Relaxed surfaces of NbSe2 (P63/mmc)

Miller indices refer to the conventional cell with roughly a = 3.4 Å, c = 12.5 Å. A slab's termination, or an adsorbate's site, needn't be the most stable one. Unless it was free, the lattice is the bulk crystal's, which may come from another functional.

A (0001) slab with CO added as an adsorbate (1 C, 6 Nb, 1 O and 12 Se atoms), relaxed in RPBE with the first 9 atoms held:
20
Lattice="0 5.9772 0 -5.1764 2.9886 0 0 0 24.3888" pbc="T T F"
Se -1.725 0.996 4.89
Se -3.451 3.985 4.89
Se 0 3.985 4.89
Nb 0 0 6.589
Nb -1.725 2.989 6.589
Nb -3.451 5.977 6.589
Se -1.725 0.996 8.288
Se -3.451 3.985 8.288
Se 0 3.985 8.288
Se -0.257 2.003 13.283
Se -1.832 4.926 13.437
Se -3.561 7.93 13.429
Nb -3.742 5.725 15.041
Nb -0.026 0.068 15.06
Nb -1.876 3.046 15.243
C -2.177 6.864 15.814
Se -3.647 7.818 16.847
Se -1.706 5.291 16.896
O -0.885 2.888 17.094
Se -4.696 4.685 17.202

A (0001) slab (2 Nb and 4 Se atoms), relaxed in r2SCAN:
6
Lattice="3.4509 0 0 -1.7255 2.9886 0 0 0 24.3504" pbc="T T F"
Se 1.725 0.996 7.206
Nb 0 0 8.88
Se 1.725 0.996 10.545
Se 0 1.992 13.805
Nb 0 0 15.47
Se 0 1.992 17.145

A (0001) slab with H added as an adsorbate (1 H, 6 Nb and 12 Se atoms), relaxed in r2SCAN with the first 9 atoms held:
19
Lattice="0 5.9772 0 -5.1764 2.9886 0 0 0 24.3504" pbc="T T F"
Se -1.725 0.996 5.956
Se -3.451 3.985 5.956
Se 0 3.985 5.956
Nb 0 0 7.63
Nb -1.725 2.989 7.63
Nb -3.451 5.977 7.63
Se -1.725 0.996 9.295
Se -3.451 3.985 9.295
Se 0 3.985 9.295
Se 0 1.954 12.571
Se -1.711 4.948 12.553
Se -3.466 7.937 12.553
Nb -1.746 2.942 14.208
Nb -3.431 5.931 14.208
Nb 0 5.951 14.235
Se -1.755 4.927 15.9
Se -3.421 7.916 15.9
Se 0 2.118 15.996
H 0 0.502 16.106

A (0001) slab with H added as an adsorbate (1 H, 6 Nb and 12 Se atoms), relaxed in r2SCAN with the first 9 atoms held:
19
Lattice="0 5.9772 0 -5.1764 2.9886 0 0 0 24.3504" pbc="T T F"
Se -1.725 0.996 5.956
Se -3.451 3.985 5.956
Se 0 3.985 5.956
Nb 0 0 7.63
Nb -1.725 2.989 7.63
Nb -3.451 5.977 7.63
Se -1.725 0.996 9.295
Se -3.451 3.985 9.295
Se 0 3.985 9.295
Se -1.725 4.96 12.484
Se -3.451 7.949 12.484
Se 0 1.972 12.613
Nb -1.803 3.012 14.166
Nb 0 5.868 14.166
Nb -3.374 6.001 14.166
Se 0 1.972 15.717
Se -1.726 4.96 15.877
Se -3.451 7.949 15.877
H 0 1.976 17.191

A (0001) slab with H added as an adsorbate (1 H, 6 Nb and 12 Se atoms), relaxed in r2SCAN with the first 9 atoms held:
19
Lattice="0 5.9772 0 -5.1764 2.9886 0 0 0 24.3504" pbc="T T F"
Se -1.725 0.996 5.956
Se -3.451 3.985 5.956
Se 0 3.985 5.956
Nb 0 0 7.63
Nb -1.725 2.989 7.63
Nb -3.451 5.977 7.63
Se -1.725 0.996 9.295
Se -3.451 3.985 9.295
Se 0 3.985 9.295
Se -3.423 2.009 12.547
Se -5.161 4.994 12.543
Se -1.706 4.988 12.543
Nb -5.162 2.995 14.197
Nb -1.69 3.009 14.221
Nb -3.438 5.987 14.197
Se -5.085 4.959 15.927
Se -1.699 5.072 15.927
Se -3.454 7.968 15.878
H -1.317 3.225 16.049

A (0001) slab with H added as an adsorbate (1 H, 6 Nb and 12 Se atoms), relaxed in r2SCAN with the first 9 atoms held:
19
Lattice="0 5.9772 0 -5.1764 2.9886 0 0 0 24.3504" pbc="T T F"
Se -1.725 0.996 5.956
Se -3.451 3.985 5.956
Se 0 3.985 5.956
Nb 0 0 7.63
Nb -1.725 2.989 7.63
Nb -3.451 5.977 7.63
Se -1.725 0.996 9.295
Se -3.451 3.985 9.295
Se 0 3.985 9.295
Se -3.5 2.021 12.614
Se -1.725 4.924 12.614
Se -5.127 5.009 12.614
Nb -0.056 0.032 14.298
H -1.725 0.996 14.3
Nb -1.725 2.924 14.298
Nb -3.395 6.01 14.298
Se -3.5 2.021 15.988
Se -1.725 4.925 15.988
Se -5.128 5.009 15.988

A (0001) slab with Cl added as an adsorbate (1 Cl, 6 Nb and 12 Se atoms), relaxed in r2SCAN with the first 9 atoms held:
19
Lattice="0 5.9772 0 -5.1764 2.9886 0 0 0 24.3504" pbc="T T F"
Se -1.725 0.996 5.956
Se -3.451 3.985 5.956
Se 0 3.985 5.956
Nb 0 0 7.63
Nb -1.725 2.989 7.63
Nb -3.451 5.977 7.63
Se -1.725 0.996 9.295
Se -3.451 3.985 9.295
Se 0 3.985 9.295
Se -3.422 2.011 12.439
Se -5.146 4.997 12.439
Se -1.695 4.999 12.621
Nb -1.695 2.882 14.138
Nb -5.04 3.067 14.141
Nb -3.528 6.057 14.138
Se -1.697 4.998 15.603
Se -3.42 2.009 15.858
Se -5.146 5 15.858
Cl -1.703 4.994 17.799

A (0001) slab (6 Nb and 12 Se atoms), relaxed in HSE06+D4 with the first 9 atoms held:
18
Lattice="0 5.9772 0 -5.1764 2.9886 0 0 0 24.3504" pbc="T T F"
Se -1.725 0.996 5.956
Se -3.451 3.985 5.956
Se 0 3.985 5.956
Nb 0 0 7.63
Nb -1.725 2.989 7.63
Nb -3.451 5.977 7.63
Se -1.725 0.996 9.295
Se -3.451 3.985 9.295
Se 0 3.985 9.295
Se -3.451 1.992 12.152
Se 0 1.992 12.152
Se -1.725 4.981 12.152
Nb 0 0 13.796
Nb -1.725 2.989 13.796
Nb -3.451 5.977 13.796
Se -3.451 1.992 15.456
Se 0 1.992 15.456
Se -1.725 4.981 15.456

A (0001) slab with Cl added as an adsorbate (1 Cl, 6 Nb and 12 Se atoms), relaxed in HSE06+D4 with the first 9 atoms held:
19
Lattice="0 5.9772 0 -5.1764 2.9886 0 0 0 24.3504" pbc="T T F"
Se -1.725 0.996 5.956
Se -3.451 3.985 5.956
Se 0 3.985 5.956
Nb 0 0 7.63
Nb -1.725 2.989 7.63
Nb -3.451 5.977 7.63
Se -1.725 0.996 9.295
Se -3.451 3.985 9.295
Se 0 3.985 9.295
Se -3.445 1.997 12.102
Se -5.169 4.984 12.102
Se -1.72 4.984 12.327
Nb -1.718 2.841 13.778
Nb -5.04 3.067 13.779
Nb -3.575 6.058 13.778
Se -1.72 4.984 15.194
Se -3.444 1.997 15.487
Se -5.169 4.985 15.487
Cl -1.719 4.984 17.373

A (0001) slab with Cl added as an adsorbate (1 Cl, 8 Nb and 16 Se atoms), relaxed in RPBE with the first 12 atoms held:
25
Lattice="6.9019 0 0 -3.4509 5.9772 0 0 0 24.3888" pbc="T T F"
Se 1.725 0.996 4.89
Se 5.176 0.996 4.89
Se 0 3.985 4.89
Se 3.451 3.985 4.89
Nb 0 0 6.589
Nb 3.451 0 6.589
Nb -1.725 2.989 6.589
Nb 1.725 2.989 6.589
Se 1.725 0.996 8.288
Se 5.176 0.996 8.288
Se 0 3.985 8.288
Se 3.451 3.985 8.288
Se 0.011 1.999 13.223
Se 3.438 1.999 13.223
Se 1.724 4.967 13.223
Se -1.726 4.98 13.475
Nb 3.605 0.089 14.969
Nb 6.746 0.089 14.969
Nb 5.176 2.809 14.969
Nb 1.725 2.988 14.955
Se -1.726 4.98 16.4
Se 0.013 2 16.704
Se 3.436 2 16.704
Se 1.725 4.964 16.704
Cl -1.727 4.98 18.647

A (0001) slab with C added as an adsorbate (1 C, 6 Nb and 12 Se atoms), relaxed in RPBE with the first 9 atoms held:
19
Lattice="0 5.9772 0 -5.1764 2.9886 0 0 0 24.3888" pbc="T T F"
Se -1.725 0.996 4.89
Se -3.451 3.985 4.89
Se 0 3.985 4.89
Nb 0 0 6.589
Nb -1.725 2.989 6.589
Nb -3.451 5.977 6.589
Se -1.725 0.996 8.288
Se -3.451 3.985 8.288
Se 0 3.985 8.288
Se -3.414 1.971 13.5
Se 0 2.035 13.5
Se -1.762 4.96 13.5
Nb 0 0 15.101
Nb -1.725 2.989 15.239
Nb -3.451 5.977 15.239
Se -3.458 1.997 17.045
Se 0 1.984 17.045
Se -1.718 4.985 17.045
C 0 0 17.23

A (0001) slab with C added as an adsorbate (1 C, 6 Nb and 12 Se atoms), relaxed in RPBE with the first 9 atoms held:
19
Lattice="0 5.9772 0 -5.1764 2.9886 0 0 0 24.3888" pbc="T T F"
Se -1.725 0.996 4.89
Se -3.451 3.985 4.89
Se 0 3.985 4.89
Nb 0 0 6.589
Nb -1.725 2.989 6.589
Nb -3.451 5.977 6.589
Se -1.725 0.996 8.288
Se -3.451 3.985 8.288
Se 0 3.985 8.288
Se -3.487 2.013 13.514
Se -1.725 4.94 13.514
Se -5.141 5.002 13.514
C -1.725 0.996 15.288
Nb -5.065 2.924 15.293
Nb -1.725 3.117 15.293
Nb -3.562 5.913 15.293
Se -3.486 2.013 17.071
Se -1.725 4.94 17.071
Se -5.141 5.001 17.071

A (0001) slab with N added as an adsorbate (1 N, 8 Nb and 16 Se atoms), relaxed in RPBE with the first 12 atoms held:
25
Lattice="6.9019 0 0 -3.4509 5.9772 0 0 0 24.3888" pbc="T T F"
Se 1.725 0.996 4.89
Se 5.176 0.996 4.89
Se 0 3.985 4.89
Se 3.451 3.985 4.89
Nb 0 0 6.589
Nb 3.451 0 6.589
Nb -1.725 2.989 6.589
Nb 1.725 2.989 6.589
Se 1.725 0.996 8.288
Se 5.176 0.996 8.288
Se 0 3.985 8.288
Se 3.451 3.985 8.288
Se -0.059 2.027 13.547
Se 3.51 2.027 13.547
Se -1.725 4.912 13.547
Se 1.725 4.981 13.531
N 1.725 0.996 15.289
Nb -1.725 2.989 15.29
Nb 1.725 3.043 15.291
Nb 0.047 5.95 15.291
Nb 3.404 5.95 15.291
Se -0.061 2.028 17.035
Se 3.512 2.028 17.035
Se -1.725 4.91 17.035
Se 1.725 4.981 17.052

A (0001) slab with OH added as an adsorbate (1 H, 6 Nb, 1 O and 12 Se atoms), relaxed in RPBE with the first 9 atoms held:
20
Lattice="0 5.9772 0 -5.1764 2.9886 0 0 0 24.3888" pbc="T T F"
Se -1.725 0.996 4.89
Se -3.451 3.985 4.89
Se 0 3.985 4.89
Nb 0 0 6.589
Nb -1.725 2.989 6.589
Nb -3.451 5.977 6.589
Se -1.725 0.996 8.288
Se -3.451 3.985 8.288
Se 0 3.985 8.288
Se -3.392 2.528 13.518
Se -1.62 5.509 13.516
Se -5.088 5.343 13.663
Nb -1.605 3.551 15.164
Nb -3.397 6.552 15.166
Nb -5.105 3.286 15.378
Se -3.148 2.473 16.937
Se -1.877 5.458 16.933
Se -5.096 6.339 17.154
O -0.029 1.435 17.433
H -4.447 4.165 17.994

A (0001) slab with OH added as an adsorbate (1 H, 6 Nb, 1 O and 12 Se atoms), relaxed in RPBE with the first 9 atoms held:
20
Lattice="0 5.9772 0 -5.1764 2.9886 0 0 0 24.3888" pbc="T T F"
Se -1.725 0.996 4.89
Se -3.451 3.985 4.89
Se 0 3.985 4.89
Nb 0 0 6.589
Nb -1.725 2.989 6.589
Nb -3.451 5.977 6.589
Se -1.725 0.996 8.288
Se -3.451 3.985 8.288
Se 0 3.985 8.288
Se -3.451 1.992 13.563
Se -1.725 4.981 13.563
Se 0 1.992 13.794
Nb -1.85 3.061 15.306
Nb 0 5.833 15.306
Nb -3.326 6.049 15.306
Se 0 1.992 16.751
Se -3.451 1.992 17.059
Se -1.725 4.981 17.059
O 0 1.992 18.533
H 0 1.992 19.493

A (0001) slab with OH added as an adsorbate (1 H, 6 Nb, 1 O and 12 Se atoms), relaxed in RPBE with the first 9 atoms held:
20
Lattice="0 5.9772 0 -5.1764 2.9886 0 0 0 24.3888" pbc="T T F"
Se -1.725 0.996 4.89
Se -3.451 3.985 4.89
Se 0 3.985 4.89
Nb 0 0 6.589
Nb -1.725 2.989 6.589
Nb -3.451 5.977 6.589
Se -1.725 0.996 8.288
Se -3.451 3.985 8.288
Se 0 3.985 8.288
Se -3.519 2.032 13.485
Se -1.725 4.902 13.485
Se -5.108 5.02 13.485
Nb -5.059 2.921 15.276
Nb -1.725 3.124 15.276
Nb -3.568 5.91 15.276
O -1.725 0.996 15.411
H -1.725 0.996 16.407
Se -3.589 2.072 17.126
Se -1.725 4.822 17.126
Se -5.038 5.061 17.126

A (0001) slab (2 Nb and 4 Se atoms), relaxed in r2SCAN+rVV10:
6
Lattice="3.4652 0 0 -1.7326 3.001 0 0 0 24.4336" pbc="T T F"
Se 1.733 1 7.374
Nb 0 0 9.044
Se 1.733 1 10.7
Se 0 2.001 13.734
Nb 0 0 15.389
Se 0 2.001 17.06
